Relaxed crystal structures

AcTaSiO6 (P312), relaxed in r2SCAN:
{"group": "P312", "cell": {"a": 5.065, "c": 5.342}, "sites": [["Ac", "1a", 0, 0, 0], ["Ta", "1d", "1/3", "2/3", 0.5], ["Si", "1f", "2/3", "1/3", 0.5], ["O", "6l", 0.3983, 0.0259, 0.3039]]}

Hf2SiO6 (Imm2), relaxed in r2SCAN:
{"group": "Imm2", "cell": {"a": 3.222, "b": 11.2, "c": 5.532}, "sites": [["Hf", "4d", 0, 0.3279, 0], ["Si", "2a", 0, 0, -0.0949], ["O", "2b", 0, 0.5, 0.5123], ["O", "2b", 0, 0.5, -0.0118], ["O", "4d", 0, 0.1902, 0.2749], ["O", "4d", 0, 0.1304, 0.7648]]}

Hf2GeO6 (Imm2), relaxed in r2SCAN:
{"group": "Imm2", "cell": {"a": 3.319, "b": 11.12, "c": 5.439}, "sites": [["Hf", "4d", 0, 0.3243, 0], ["Ge", "2a", 0, 0, -0.087], ["O", "2b", 0, 0.5, 0.5518], ["O", "2b", 0, 0.5, 0.0378], ["O", "4d", 0, 0.1832, 0.2748], ["O", "4d", 0, 0.145, 0.7711]]}

YSbSiO6 (P312), relaxed in r2SCAN:
{"group": "P312", "cell": {"a": 4.966, "c": 4.875}, "sites": [["Y", "1a", 0, 0, 0], ["Sb", "1d", "1/3", "2/3", 0.5], ["Si", "1f", "2/3", "1/3", 0.5], ["O", "6l", 0.3803, 0.0263, 0.2879]]}
